Relaxed structures from a DFT study of Rh on Si's site paired with one Si vacancy in RhSi (Pnma)

They can include metastable forms and reference structures, such as a clean host or a free molecule. Learned potentials proposed many of the starting structures, and made any amorphous part.

A periodic cell (Rh49Si46), relaxed in r2SCAN:
95
Lattice="0 -9.2694 6.3786 0 9.2694 6.3786 -11.0889 0 -6.3786" pbc="T T T"
Rh -11.073 0.827 -5.106
Si -10.091 -2.34 -2.85
Si -10.075 0.744 -2.827
Si -10.05 3.848 -2.813
Rh -8.323 -3.864 -1.898
Rh -8.332 -0.787 -1.905
Rh -8.337 2.314 -1.895
Rh -5.553 -0.725 -1.255
Rh -5.564 2.36 -1.302
Si -7.301 -5.428 -0.359
Si -7.281 -2.324 -0.375
Si -7.304 0.772 -0.367
Si -1.754 0.838 -0.367
Si -7.285 3.879 -0.368
Si -9.357 -3.858 0.349
Si -9.349 -0.796 0.33
Si -3.807 2.407 0.311
Si -9.332 -6.948 0.358
Si -3.752 -0.744 0.403
Si -9.333 2.298 0.364
Si -9.318 5.405 0.364
Rh -11.079 6.898 1.244
Rh -11.071 -5.369 1.279
Rh -5.524 -5.427 1.306
Rh -5.524 -2.326 1.289
Rh -11.061 0.711 1.265
Rh -5.536 0.795 1.29
Rh -11.063 3.811 1.299
Rh -5.516 3.893 1.296
Rh -2.758 -2.412 1.838
Rh -2.756 0.958 1.832
Rh -8.316 -8.506 1.898
Rh -8.302 -5.402 1.902
Rh -8.31 -2.328 1.888
Rh -8.305 0.745 1.894
Rh -8.296 3.861 1.896
Rh -2.748 3.928 1.864
Rh -8.304 6.967 1.899
Si -1.015 -0.784 2.662
Si -6.575 -6.948 2.836
Si -6.557 -3.862 2.825
Si -1.024 -3.875 2.816
Si -6.567 -0.776 2.824
Si -6.574 2.325 2.808
Si -1.013 2.345 2.83
Si -6.569 5.409 2.839
Si -6.525 8.505 2.82
Si -4.511 -8.495 3.542
Si -10.066 -2.32 3.549
Si -4.5 -2.294 3.514
Si -4.53 0.784 3.497
Si -4.531 3.825 3.538
Si -4.498 -5.343 3.574
Si -10.069 0.762 3.554
Si -10.058 3.857 3.55
Si -4.557 6.943 3.693
Rh -2.801 -0.688 4.119
Rh -2.792 -6.895 4.464
Rh -8.316 -3.835 4.488
Rh -2.776 -3.737 4.479
Rh -8.333 -0.78 4.485
Rh -2.793 2.247 4.499
Rh -8.328 2.297 4.477
Rh -2.788 8.586 4.527
Rh -2.789 5.199 4.55
Rh -0.012 -3.905 5.04
Rh -5.545 -0.779 5.044
Rh -0.061 -0.819 5.024
Rh -0.017 -6.938 5.071
Rh -5.545 -3.793 5.102
Rh -5.56 2.261 5.092
Rh -0.024 2.275 5.084
Rh -5.565 5.331 5.11
Rh 0 5.382 5.082
Si -1.758 -5.294 5.996
Si -1.792 0.674 5.998
Si -7.277 0.755 6.033
Si -1.793 6.914 5.962
Si -7.252 -2.293 6.052
Si -1.73 3.772 6.069
Rh -2.34 -1.588 6.398
Si -3.717 -3.643 6.721
Si -9.349 -0.776 6.743
Si -3.791 5.329 6.741
Si -3.797 2.195 6.76
Rh -5.496 -2.375 7.748
Rh -0.027 -2.302 7.68
Rh -5.534 0.843 7.722
Rh -2.721 0.654 8.269
Rh -2.749 3.794 8.29
Rh -2.748 -2.469 8.66
Si -1.044 -0.795 9.23
Si -1.039 2.252 9.186
Si -1.002 -3.912 9.267
Rh -0.024 -0.773 11.46

A periodic cell (Rh49Si46), relaxed in r2SCAN:
95
Lattice="0 -9.2694 6.3786 0 9.2694 6.3786 -11.0889 0 -6.3786" pbc="T T T"
Rh -11.057 0.818 -5.089
Si -10.047 0.797 -2.857
Si -10.133 -2.317 -2.805
Si -10.051 3.87 -2.827
Rh -8.349 -3.847 -1.903
Rh -8.349 -0.787 -1.904
Rh -8.322 2.301 -1.908
Rh -5.597 -0.786 -1.255
Rh -5.559 2.296 -1.303
Si -7.273 -5.376 -0.381
Si -7.281 -2.317 -0.366
Si -7.273 0.741 -0.381
Si -7.281 3.859 -0.366
Si -1.732 0.822 -0.329
Si -9.349 -3.849 0.34
Si -9.349 -0.785 0.34
Si -9.322 -6.941 0.359
Si -3.799 -0.762 0.379
Si -9.322 2.306 0.359
Si -3.797 2.391 0.359
Si -9.334 5.412 0.363
Rh -5.528 -5.476 1.298
Rh -11.073 -5.343 1.289
Rh -5.517 -2.317 1.288
Rh -11.073 0.708 1.289
Rh -5.528 0.842 1.298
Rh -11.057 3.817 1.289
Rh -5.51 3.969 1.294
Rh -11.044 -2.317 1.377
Rh -8.28 -8.514 1.889
Rh -8.296 -5.398 1.879
Rh -8.285 -2.317 1.895
Rh -2.761 -2.317 1.894
Rh -8.296 0.763 1.879
Rh -2.757 0.86 1.871
Rh -8.28 3.88 1.889
Rh -2.757 3.977 1.883
Rh -8.346 6.952 1.9
Si -6.553 -7.01 2.811
Si -6.54 -3.873 2.805
Si -1.03 -3.879 2.773
Si -6.54 -0.762 2.805
Si -1.03 -0.756 2.773
Si -6.553 2.375 2.812
Si -1.022 2.364 2.819
Si -6.538 5.503 2.882
Si -6.538 8.401 2.882
Si -4.532 -8.596 3.545
Si -4.534 -5.449 3.522
Si -4.534 0.815 3.522
Si -10.047 3.838 3.521
Si -4.532 3.961 3.545
Si -10.037 -2.317 3.591
Si -4.491 -2.317 3.561
Si -10.051 0.764 3.551
Rh -2.818 -4.009 4.352
Rh -2.818 -0.626 4.352
Rh -2.794 -6.961 4.483
Rh -8.316 -3.877 4.468
Rh -8.316 -0.758 4.468
Rh -8.322 2.334 4.471
Rh -2.794 2.326 4.482
Rh -2.786 5.259 4.571
Rh -2.786 8.646 4.571
Rh -0.029 -3.973 5.018
Rh -0.029 -0.661 5.018
Rh -0.011 -6.957 5.083
Rh -5.555 -3.896 5.059
Rh -5.555 -0.738 5.059
Rh -5.559 2.338 5.076
Rh -0.011 2.322 5.083
Rh -5.597 5.42 5.124
Rh 0 5.394 5.1
Si -1.755 -5.344 6.013
Si -7.298 -2.317 5.998
Si -1.755 0.709 6.013
Si -7.281 0.776 6.013
Si -1.732 3.812 6.05
Si -1.8 6.952 5.969
Rh -1.968 -2.317 6.153
Si -3.782 -3.699 6.724
Si -3.782 -0.935 6.724
Si -9.334 -0.777 6.742
Si -3.797 2.244 6.737
Si -3.799 5.397 6.758
Rh -5.591 -2.317 7.618
Rh -5.51 0.666 7.673
Rh -0.015 6.952 7.653
Rh -2.757 3.774 8.25
Rh -2.757 0.658 8.262
Rh -2.801 -2.317 8.645
Si -1.022 2.271 9.197
Si -1.039 -3.849 9.274
Si -1.039 -0.785 9.273
Rh 0 -0.759 11.478

A periodic cell (Rh49Si46), relaxed in r2SCAN:
95
Lattice="0 -9.2694 6.3786 0 9.2694 6.3786 -11.0889 0 -6.3786" pbc="T T T"
Rh -11.061 0.817 -5.093
Si -10.049 0.788 -2.858
Si -10.106 -2.325 -2.812
Si -10.045 3.895 -2.837
Rh -8.3 -3.865 -1.957
Rh -8.336 -0.865 -1.882
Rh -8.331 2.264 -1.898
Rh -5.567 -0.773 -1.266
Rh -5.571 2.308 -1.299
Si -7.309 0.725 -0.368
Si -7.303 3.851 -0.385
Si -7.335 -5.317 -0.319
Si -7.317 -2.412 -0.313
Si -1.746 0.819 -0.34
Si -9.353 -0.882 0.349
Si -9.338 2.266 0.34
Si -9.335 -6.836 0.363
Si -3.782 -0.75 0.393
Si -3.808 2.374 0.355
Si -9.321 5.409 0.378
Rh -11.075 -5.426 1.325
Rh -5.514 -5.429 1.282
Rh -5.489 -2.332 1.292
Rh -11.065 0.723 1.28
Rh -5.535 0.774 1.292
Rh -11.059 3.806 1.281
Rh -5.531 3.902 1.283
Rh -11.078 6.957 1.285
Rh -11.064 -2.23 1.422
Rh -8.293 -8.473 1.882
Rh -8.255 -5.378 1.924
Rh -8.243 -2.336 1.927
Rh -2.74 -2.32 1.904
Rh -8.301 0.731 1.883
Rh -2.76 0.865 1.874
Rh -8.291 3.804 1.859
Rh -2.771 3.969 1.862
Rh -8.319 7.001 1.885
Si -6.587 -6.954 2.8
Si -6.554 -3.864 2.822
Si -1.024 -3.895 2.768
Si -6.572 -0.801 2.812
Si -1.021 -0.749 2.777
Si -6.563 2.326 2.811
Si -1.029 2.363 2.813
Si -6.583 5.418 2.824
Si -6.575 8.496 2.85
Si -4.533 -8.507 3.547
Si -4.563 -5.449 3.517
Si -4.553 0.793 3.533
Si -10.037 3.839 3.5
Si -4.529 3.869 3.532
Si -10.034 -2.324 3.578
Si -4.473 -2.326 3.566
Si -10.055 0.791 3.558
Si -4.549 6.948 3.625
Rh -2.852 -4.056 4.315
Rh -2.814 -0.624 4.37
Rh -2.795 -6.957 4.484
Rh -8.329 -3.86 4.475
Rh -8.329 -0.722 4.489
Rh -2.798 2.322 4.47
Rh -8.332 2.389 4.48
Rh -2.774 5.334 4.519
Rh -2.793 8.579 4.532
Rh -0.039 -3.975 4.934
Rh -0.018 -0.662 5.019
Rh -0.017 -6.921 5.093
Rh -5.575 -3.864 5.084
Rh -5.559 -0.776 5.074
Rh -5.574 2.333 5.082
Rh -0.013 2.324 5.066
Rh -5.543 5.379 5.1
Rh -0.006 5.402 5.106
Si -1.73 -5.341 6.024
Si -7.304 -2.304 6.013
Si -1.738 0.731 6.011
Si -7.294 0.81 6.012
Si -1.741 3.822 6.026
Si -1.763 6.953 6.002
Rh -1.914 -2.399 6.053
Si -3.783 -3.736 6.693
Si -3.751 -0.906 6.692
Si -9.343 -0.746 6.736
Si -3.805 2.262 6.717
Si -3.765 5.376 6.763
Rh -5.542 -2.301 7.687
Rh -5.521 0.739 7.668
Rh -2.757 0.689 8.249
Rh -2.751 3.751 8.239
Rh -2.779 -2.309 8.504
Si -0.994 -3.863 9.228
Si -1.021 2.271 9.2
Si -1.032 -0.758 9.261
Rh -0.013 -0.749 11.472

A periodic cell (Rh49Si46), relaxed in r2SCAN:
95
Lattice="0 -9.2694 6.3786 0 9.2694 6.3786 -11.0889 0 -6.3786" pbc="T T T"
Rh -11.019 0.767 -5.109
Si -10.071 0.734 -2.89
Si -10.134 -2.26 -2.821
Si -10.063 3.84 -2.828
Rh -8.337 -3.845 -1.898
Rh -8.303 -0.778 -1.889
Rh -8.338 2.301 -1.913
Rh -5.536 -0.751 -1.267
Rh -11.048 -0.653 -1.313
Rh -5.572 2.318 -1.297
Si -7.315 -5.402 -0.367
Si -7.287 -2.315 -0.358
Si -7.307 0.766 -0.365
Si -7.298 3.862 -0.372
Si -1.737 0.784 -0.325
Si -9.358 -3.855 0.345
Si -3.817 2.367 0.349
Si -9.358 -6.968 0.373
Si -9.36 -0.789 0.351
Si -3.75 -0.751 0.433
Si -9.337 2.312 0.358
Si -9.355 5.438 0.378
Rh -11.075 -5.395 1.299
Rh -5.541 -5.422 1.287
Rh -5.527 -2.31 1.297
Rh -11.078 0.766 1.303
Rh -5.554 0.784 1.288
Rh -11.068 3.861 1.296
Rh -5.524 3.905 1.287
Rh -11.036 6.97 1.274
Rh -11.072 -2.341 1.359
Rh -2.768 0.926 1.84
Rh -8.268 -8.511 1.893
Rh -8.307 -5.404 1.888
Rh -2.748 -2.405 1.869
Rh -8.3 -2.322 1.9
Rh -8.317 0.759 1.889
Rh -8.296 3.877 1.886
Rh -2.757 3.942 1.865
Rh -8.295 6.96 1.914
Si -6.565 -6.976 2.807
Si -6.56 -3.856 2.822
Si -1.008 -3.804 2.8
Si -6.566 -0.778 2.818
Si -6.579 2.339 2.803
Si -1.013 2.253 2.824
Si -6.568 5.421 2.843
Si -6.545 8.487 2.849
Si -4.515 -8.503 3.542
Si -4.554 -5.437 3.52
Si -4.565 0.821 3.5
Si -10.049 3.853 3.522
Si -4.524 3.868 3.54
Si -10.066 -2.327 3.579
Si -4.443 -2.318 3.562
Si -10.068 0.77 3.561
Si -4.526 6.953 3.624
Rh -2.823 -4.046 4.349
Rh -2.87 -0.536 4.345
Rh -2.795 -6.968 4.48
Rh -8.332 -3.866 4.483
Rh -8.335 -0.776 4.477
Rh -8.336 2.32 4.476
Rh -2.796 2.335 4.465
Rh -2.785 5.354 4.531
Rh -2.775 8.56 4.521
Rh -0.021 -3.966 5.024
Rh -0.02 -6.931 5.076
Rh -5.558 -3.859 5.076
Rh -5.572 -0.774 5.066
Rh -5.572 2.319 5.081
Rh -0.019 2.296 5.088
Rh -5.561 5.386 5.104
Rh -0.015 5.361 5.089
Si -1.742 -5.365 6.024
Si -7.286 -2.319 6.024
Rh -1.94 -2.251 5.971
Si -1.728 0.72 6
Si -7.291 0.767 6.01
Si -1.75 3.821 6.034
Si -1.749 6.976 6.026
Si -3.746 -3.739 6.685
Si -3.762 -0.878 6.665
Si -9.336 -0.779 6.748
Si -3.799 2.276 6.725
Si -3.797 5.387 6.767
Rh -5.516 -2.318 7.688
Rh -5.509 0.727 7.66
Rh -2.752 0.69 8.234
Rh -2.76 3.79 8.242
Rh -2.755 -2.325 8.467
Si -1.013 -0.769 9.243
Si -1.031 2.305 9.201
Si -1.03 -3.889 9.253
Rh -0.011 -0.761 11.482

A periodic cell (Rh49Si46), relaxed in r2SCAN:
95
Lattice="0 -9.2694 6.3786 0 9.2694 6.3786 -11.0889 0 -6.3786" pbc="T T T"
Rh -11.066 0.865 -5.075
Si -10.054 0.84 -2.856
Si -10.141 -2.336 -2.753
Si -10.06 3.92 -2.832
Rh -8.342 -3.865 -1.886
Rh -8.348 -0.775 -1.901
Rh -8.33 2.336 -1.905
Rh -5.582 -0.758 -1.278
Rh -5.566 2.3 -1.298
Si -7.314 -5.409 -0.374
Si -7.291 -2.318 -0.368
Si -7.302 0.773 -0.372
Si -7.289 3.874 -0.371
Si -1.742 0.762 -0.346
Si -9.336 -6.925 0.349
Si -9.348 -0.773 0.332
Si -9.391 -3.81 0.352
Si -3.789 -0.756 0.371
Si -9.345 2.281 0.356
Si -3.803 2.358 0.352
Si -9.337 5.399 0.367
Rh -11.016 0.73 1.24
Rh -5.538 -5.431 1.288
Rh -11.077 -5.327 1.289
Rh -5.504 -2.317 1.294
Rh -5.523 0.789 1.287
Rh -11.063 3.797 1.288
Rh -5.517 3.909 1.29
Rh -11.084 6.883 1.319
Rh -11.02 -2.26 1.361
Rh -8.303 -8.478 1.893
Rh -8.307 -5.365 1.883
Rh -8.265 -2.302 1.893
Rh -2.74 -2.318 1.915
Rh -8.274 0.751 1.893
Rh -2.752 0.85 1.864
Rh -8.291 3.84 1.888
Rh -2.752 3.937 1.879
Rh -8.334 6.935 1.921
Si -6.569 -6.973 2.808
Si -6.549 -3.854 2.823
Si -1.036 -3.925 2.791
Si -6.531 -0.776 2.83
Si -0.998 -0.752 2.763
Si -6.56 2.333 2.811
Si -1.033 2.383 2.825
Si -6.579 5.419 2.843
Si -6.589 8.486 2.842
Si -4.507 -8.525 3.532
Si -4.554 -5.452 3.525
Si -10.068 -2.228 3.539
Si -10.098 0.652 3.495
Si -4.541 0.802 3.527
Si -10.053 3.766 3.514
Si -4.523 3.876 3.549
Si -4.452 -2.32 3.582
Si -4.529 6.96 3.605
Rh -2.822 -4.072 4.367
Rh -2.803 -0.585 4.362
Rh -2.796 -7.011 4.467
Rh -8.332 -3.834 4.476
Rh -8.303 -0.777 4.491
Rh -8.335 2.286 4.469
Rh -2.794 2.344 4.483
Rh -2.788 5.386 4.523
Rh -2.8 8.521 4.559
Rh -0.033 -4.074 5.005
Rh -0.02 -0.606 5.004
Rh -0.018 -7.053 5.064
Rh -5.556 -3.863 5.081
Rh -5.535 -0.772 5.085
Rh -5.569 2.319 5.084
Rh -0.018 2.39 5.063
Rh -5.559 5.397 5.102
Rh -0.016 5.475 5.084
Rh -11.062 -0.78 5.164
Si -1.753 -5.423 6.019
Si -7.294 -2.315 6.039
Rh -1.89 -2.322 6.027
Si -1.732 0.734 6.04
Si -7.293 0.765 6.021
Si -1.752 3.854 6.034
Si -1.75 6.969 6.034
Si -3.76 -3.735 6.709
Si -3.733 -0.871 6.721
Si -3.813 2.261 6.731
Si -9.347 -0.779 6.779
Si -3.784 5.381 6.78
Rh -5.547 -2.308 7.689
Rh -5.535 0.72 7.671
Rh -2.756 0.756 8.221
Rh -2.756 3.759 8.249
Rh -2.779 -2.362 8.438
Si -1.027 -3.777 9.24
Si -1.023 2.166 9.191

A periodic cell (Rh49Si46), relaxed in r2SCAN:
95
Lattice="0 -9.2694 6.3786 0 9.2694 6.3786 -11.0889 0 -6.3786" pbc="T T T"
Rh -11.064 0.869 -5.081
Si -10.042 0.841 -2.873
Si -10.131 -2.318 -2.789
Si -10.057 3.97 -2.821
Rh -8.339 -3.864 -1.901
Rh -8.339 -0.773 -1.901
Rh -8.329 2.329 -1.912
Rh -5.571 -0.741 -1.274
Rh -5.564 2.33 -1.296
Si -7.304 -5.412 -0.373
Si -7.276 -2.318 -0.371
Si -7.304 0.775 -0.373
Si -7.277 3.871 -0.368
Si -1.733 0.787 -0.346
Si -9.365 -3.85 0.308
Si -9.365 -0.786 0.308
Si -9.329 -6.918 0.355
Si -3.788 -0.749 0.393
Si -9.329 2.281 0.355
Si -3.8 2.372 0.355
Si -9.345 5.429 0.362
Rh -5.536 -5.408 1.293
Rh -11.067 -5.285 1.292
Rh -5.499 -2.318 1.294
Rh -11.067 0.648 1.292
Rh -5.536 0.771 1.293
Rh -11.064 3.764 1.297
Rh -5.512 3.907 1.286
Rh -11.081 6.951 1.28
Rh -11.024 -2.318 1.465
Rh -8.285 -2.318 1.81
Rh -8.292 -8.486 1.877
Rh -8.302 -5.353 1.893
Rh -2.737 -2.318 1.899
Rh -8.302 0.716 1.893
Rh -2.755 0.866 1.866
Rh -8.292 3.849 1.877
Rh -2.747 3.972 1.868
Rh -8.322 6.951 1.916
Si -6.566 -6.963 2.799
Si -1.009 -3.896 2.752
Si -6.582 -3.843 2.834
Si -6.582 -0.794 2.834
Si -1.009 -0.741 2.752
Si -6.566 2.326 2.799
Si -1.019 2.398 2.817
Si -6.577 5.417 2.834
Si -6.577 8.485 2.834
Si -4.532 -8.499 3.535
Si -4.545 -5.42 3.526
Si -4.545 0.783 3.526
Si -10.042 3.792 3.506
Si -4.532 3.862 3.535
Si -4.457 -2.318 3.558
Si -10.057 0.663 3.558
Si -4.564 6.951 3.625
Rh -2.799 -4.027 4.348
Rh -2.799 -0.609 4.348
Rh -2.793 -6.974 4.475
Rh -8.327 -3.934 4.52
Rh -8.327 -0.703 4.52
Rh -8.329 2.304 4.466
Rh -2.793 2.337 4.475
Rh -2.82 5.333 4.531
Rh -2.82 8.569 4.531
Rh -0.025 -4.036 4.989
Rh -0.025 -0.6 4.989
Rh -0.012 -6.992 5.074
Rh -5.54 -3.844 5.075
Rh -5.54 -0.792 5.075
Rh -5.564 2.303 5.083
Rh -0.012 2.355 5.074
Rh -5.571 5.374 5.105
Rh -0.064 5.402 5.142
Si -1.748 -5.379 6.014
Si -7.321 -2.318 5.996
Si -1.748 0.742 6.013
Si -7.278 0.762 6.011
Si -1.733 3.845 6.033
Si -1.766 6.951 6.005
Rh -1.84 -2.319 6.081
Si -3.737 -3.719 6.675
Si -3.737 -0.918 6.675
Si -9.345 -0.797 6.74
Si -3.8 2.261 6.734
Si -3.788 5.381 6.772
Rh -5.531 -2.318 7.68
Rh -5.512 0.726 7.665
Rh -2.747 0.66 8.247
Rh -2.755 3.767 8.245
Rh -2.771 -2.318 8.502
Si -1.019 2.234 9.196
Si -1.014 -3.816 9.32
Si -1.014 -0.821 9.32
Rh -0.064 -0.769 11.521

A periodic cell (Rh49Si46), relaxed in r2SCAN:
95
Lattice="0 -9.2694 6.3786 0 9.2694 6.3786 -11.0889 0 -6.3786" pbc="T T T"
Rh -11.063 0.801 -5.087
Si -10.042 0.812 -2.858
Si -10.094 -2.319 -2.788
Si -10.057 3.877 -2.829
Rh -8.318 -3.878 -1.904
Rh -8.318 -0.76 -1.904
Rh -8.323 2.336 -1.907
Rh -5.556 -0.696 -1.297
Rh -5.561 2.339 -1.297
Si -7.299 -5.417 -0.362
Si -7.278 -2.319 -0.399
Si -7.299 0.779 -0.362
Si -7.267 3.888 -0.375
Si -1.747 0.802 -0.341
Si -9.347 -3.841 0.331
Si -9.347 -0.796 0.331
Si -9.325 -6.929 0.363
Si -3.795 -0.776 0.386
Si -9.325 2.292 0.363
Si -3.797 2.34 0.353
Si -9.33 5.407 0.377
Rh -5.551 -2.319 1.216
Rh -11.07 -5.358 1.282
Rh -5.528 -5.34 1.305
Rh -11.07 0.72 1.282
Rh -5.528 0.703 1.305
Rh -11.063 3.831 1.292
Rh -5.515 3.846 1.297
Rh -11.059 6.951 1.298
Rh -11.075 -2.319 1.356
Rh -8.287 -8.481 1.883
Rh -8.293 -5.358 1.891
Rh -8.303 -2.319 1.886
Rh -2.73 -2.319 1.874
Rh -8.293 0.721 1.891
Rh -2.758 0.823 1.883
Rh -8.287 3.844 1.883
Rh -2.757 3.945 1.853
Rh -8.306 6.951 1.918
Si -6.56 -6.926 2.806
Si -1.031 -3.875 2.793
Si -1.031 -0.763 2.793
Si -6.56 2.288 2.806
Si -1.022 2.351 2.813
Si -6.558 5.394 2.83
Si -6.558 8.508 2.83
Si -6.521 -3.763 2.869
Si -6.521 -0.875 2.869
Si -4.516 -8.476 3.527
Si -4.555 -5.356 3.54
Si -4.556 0.718 3.54
Si -10.057 0.755 3.55
Si -10.042 3.82 3.521
Si -4.516 3.838 3.527
Si -10.063 -2.319 3.569
Si -4.561 6.951 3.641
Rh -2.811 -4.061 4.395
Rh -2.811 -0.577 4.395
Rh -2.794 -6.974 4.47
Rh -8.342 -3.853 4.479
Rh -8.342 -0.785 4.479
Rh -8.323 2.296 4.471
Rh -2.794 2.336 4.47
Rh -2.791 5.341 4.536
Rh -2.791 8.56 4.536
Rh -0.001 -3.983 5.016
Rh -0.001 -0.654 5.016
Rh -0.01 -6.968 5.084
Rh -5.593 -3.837 5.11
Rh -5.593 -0.8 5.111
Rh -5.561 2.293 5.082
Rh -0.01 2.331 5.084
Rh -5.556 5.328 5.082
Rh -0.016 5.4 5.103
Si -1.735 -5.378 5.997
Si -7.294 -2.319 6.035
Rh -1.959 -2.319 6.02
Si -7.267 0.744 6.004
Si -1.735 0.741 5.997
Si -1.747 3.83 6.038
Si -1.758 6.951 6.036
Si -3.789 -3.725 6.696
Si -3.789 -0.913 6.696
Si -3.797 2.292 6.732
Si -9.33 -0.775 6.755
Si -3.795 5.408 6.764
Rh -5.537 -2.319 7.699
Rh -5.515 0.786 7.676
Rh -2.757 0.687 8.231
Rh -2.758 3.809 8.261
Rh -2.774 -2.319 8.497
Si -1.022 2.281 9.191
Si -1.029 -3.87 9.254
Si -1.029 -0.767 9.254
Rh -0.016 -0.768 11.481

A periodic cell (Rh49Si46), relaxed in r2SCAN:
95
Lattice="0 -9.2694 6.3786 0 9.2694 6.3786 -11.0889 0 -6.3786" pbc="T T T"
Rh -11.025 0.738 -5.135
Si -10.136 0.604 -2.902
Rh -9.993 -2.319 -2.839
Si -10.089 3.799 -2.839
Rh -8.341 2.335 -1.881
Rh -8.335 -4.069 -1.801
Rh -8.335 -0.569 -1.801
Rh -5.556 -0.76 -1.289
Rh -5.555 2.337 -1.291
Si -7.363 -2.319 -0.437
Si -1.746 0.776 -0.365
Si -7.286 3.879 -0.369
Si -7.274 -5.486 -0.307
Si -7.274 0.848 -0.308
Si -9.366 5.406 0.307
Si -9.365 -7.013 0.364
Si -9.327 -3.908 0.43
Si -3.784 -0.759 0.366
Si -9.327 -0.731 0.43
Si -3.794 2.325 0.356
Si -9.365 2.375 0.364
Rh -11.025 3.893 1.244
Rh -11.03 6.95 1.154
Rh -11.079 -5.493 1.324
Rh -5.533 -5.434 1.297
Rh -11.058 -2.319 1.329
Rh -5.562 -2.319 1.263
Rh -5.534 0.796 1.297
Rh -11.079 0.855 1.324
Rh -5.524 3.891 1.296
Rh -8.225 6.95 1.727
Rh -2.768 -2.319 1.824
Rh -2.758 0.833 1.845
Rh -8.282 -8.576 1.902
Rh -8.304 -5.495 1.912
Rh -8.322 -2.319 1.891
Rh -8.304 0.857 1.912
Rh -8.282 3.938 1.902
Rh -2.755 3.857 1.888
Si -6.565 -6.984 2.838
Si -6.578 -3.875 2.791
Si -6.578 -0.764 2.791
Si -1.023 2.196 2.825
Si -6.565 2.346 2.837
Si -6.579 5.425 2.865
Si -6.579 8.476 2.865
Si -4.494 -5.399 3.53
Si -4.554 -2.319 3.491
Si -1.126 -2.319 3.464
Si -10.089 0.833 3.54
Si -4.494 0.761 3.53
Si -10.136 4.027 3.476
Si -4.516 -8.497 3.558
Si -10.085 -2.319 3.576
Si -4.516 3.859 3.558
Si -4.511 6.95 3.574
Rh -8.339 -3.885 4.449
Rh -8.339 -0.753 4.449
Rh -2.788 -6.926 4.464
Rh -2.794 -3.787 4.503
Rh -2.794 -0.851 4.502
Rh -8.341 2.296 4.497
Rh -2.788 2.288 4.464
Rh -2.78 5.387 4.467
Rh -2.78 8.514 4.467
Rh -0.026 -6.885 5.053
Rh -5.559 -3.871 5.065
Rh -5.559 -0.767 5.065
Rh -0.026 2.247 5.053
Rh -5.555 2.295 5.088
Rh -0.019 5.333 5.054
Rh -5.556 5.392 5.089
Rh -0.028 -3.973 5.241
Rh -0.028 -0.666 5.241
Si -7.258 -2.319 5.935
Si -1.772 -5.392 6.02
Si -7.286 0.752 6.01
Si -1.772 0.754 6.02
Si -1.746 3.855 6.013
Si -1.746 6.95 5.999
Si -1.705 -2.319 6.081
Si -3.795 -3.857 6.742
Si -9.366 -0.774 6.686
Si -3.795 -0.781 6.742
Si -3.794 2.307 6.735
Si -3.784 5.39 6.744
Rh -5.491 -2.319 7.668
Rh -5.524 0.74 7.675
Rh -2.758 3.799 8.223
Rh -2.735 -2.319 8.286
Rh -2.755 0.774 8.266
Si -1.011 -3.898 9.198
Si -1.011 -0.739 9.198
Si -1.023 2.436 9.204
Rh -0.019 -0.701 11.433

A periodic cell (Rh49Si46), relaxed in r2SCAN:
95
Lattice="0 -9.2694 6.3786 0 9.2694 6.3786 -11.0889 0 -6.3786" pbc="T T T"
Rh -11.078 0.839 -5.047
Si -10.099 -2.339 -2.786
Si -10.067 0.793 -2.813
Si -10.095 3.935 -2.844
Rh -8.294 -3.875 -1.932
Rh -8.335 -0.777 -1.918
Rh -8.343 2.336 -1.904
Rh -5.587 -0.74 -1.284
Rh -5.564 2.328 -1.303
Si -7.258 -5.431 -0.411
Si -7.272 -2.314 -0.389
Si -7.303 0.783 -0.378
Si -7.335 3.878 -0.383
Si -1.751 0.808 -0.311
Si -9.34 -6.95 0.341
Si -9.245 -3.954 0.276
Si -9.33 -0.77 0.32
Si -9.361 5.417 0.335
Si -3.815 -0.761 0.385
Si -9.363 2.289 0.363
Si -3.793 2.317 0.371
Rh -10.854 -2.477 0.899
Rh -11.069 -5.385 1.269
Rh -5.52 -5.401 1.277
Rh -5.497 -2.324 1.278
Rh -5.535 0.774 1.3
Rh -11.075 3.847 1.264
Rh -5.539 3.847 1.283
Rh -11.07 6.919 1.308
Rh -8.305 -8.472 1.895
Rh -8.295 -5.409 1.888
Rh -8.239 -2.327 1.871
Rh -2.742 -2.321 1.907
Rh -8.313 0.744 1.882
Rh -2.756 0.777 1.917
Rh -8.297 3.847 1.872
Rh -2.736 3.902 1.894
Rh -8.29 6.94 1.898
Si -6.565 -6.936 2.825
Si -6.572 -3.86 2.807
Si -1.024 -3.87 2.831
Si -6.562 -0.784 2.824
Si -1.017 -0.791 2.836
Si -6.566 2.303 2.83
Si -1.02 2.365 2.834
Si -6.53 5.423 2.799
Si -6.56 8.502 2.815
Si -10.081 -2.185 3.409
Si -4.517 -8.485 3.533
Si -4.5 -5.396 3.546
Si -10.15 0.644 3.496
Si -10.042 3.803 3.511
Si -4.48 7.019 3.512
Si -4.521 -2.318 3.554
Si -4.505 0.743 3.574
Si -4.504 3.884 3.55
Rh -2.781 5.507 4.414
Rh -2.788 -6.956 4.482
Rh -2.829 -3.873 4.469
Rh -8.366 -3.81 4.459
Rh -8.357 -0.773 4.471
Rh -2.81 -0.805 4.497
Rh -8.337 2.275 4.464
Rh -2.781 2.325 4.484
Rh -2.845 8.548 4.547
Rh -0.004 -4.027 4.992
Rh -0.025 -0.7 5.042
Rh -0.03 5.552 5.006
Rh -0.021 -7.014 5.051
Rh -5.619 -3.873 5.059
Rh -5.584 -0.777 5.089
Rh -5.551 2.31 5.073
Rh -0.026 2.369 5.068
Rh -5.53 5.442 5.06
Si -1.753 -5.364 6.002
Si -7.314 -2.305 6.026
Si -1.755 0.707 6.005
Si -7.303 0.763 6.017
Si -1.736 3.913 5.97
Si -1.759 6.986 6.041
Si -3.915 -3.978 6.67
Si -3.807 -0.697 6.747
Si -3.789 2.347 6.718
Si -3.787 5.429 6.721
Si -9.345 -0.768 6.779
Rh -2.348 -2.427 7.014
Rh 0 0.734 7.64
Rh -5.456 -2.297 7.653
Rh -5.536 0.789 7.668
Rh -2.758 0.883 8.237
Rh -2.746 3.882 8.248
Si -1.093 -3.688 9.043
Rh -1.093 -1.289 9.172
Si -1.021 2.266 9.187
Rh -0.037 -0.716 11.608
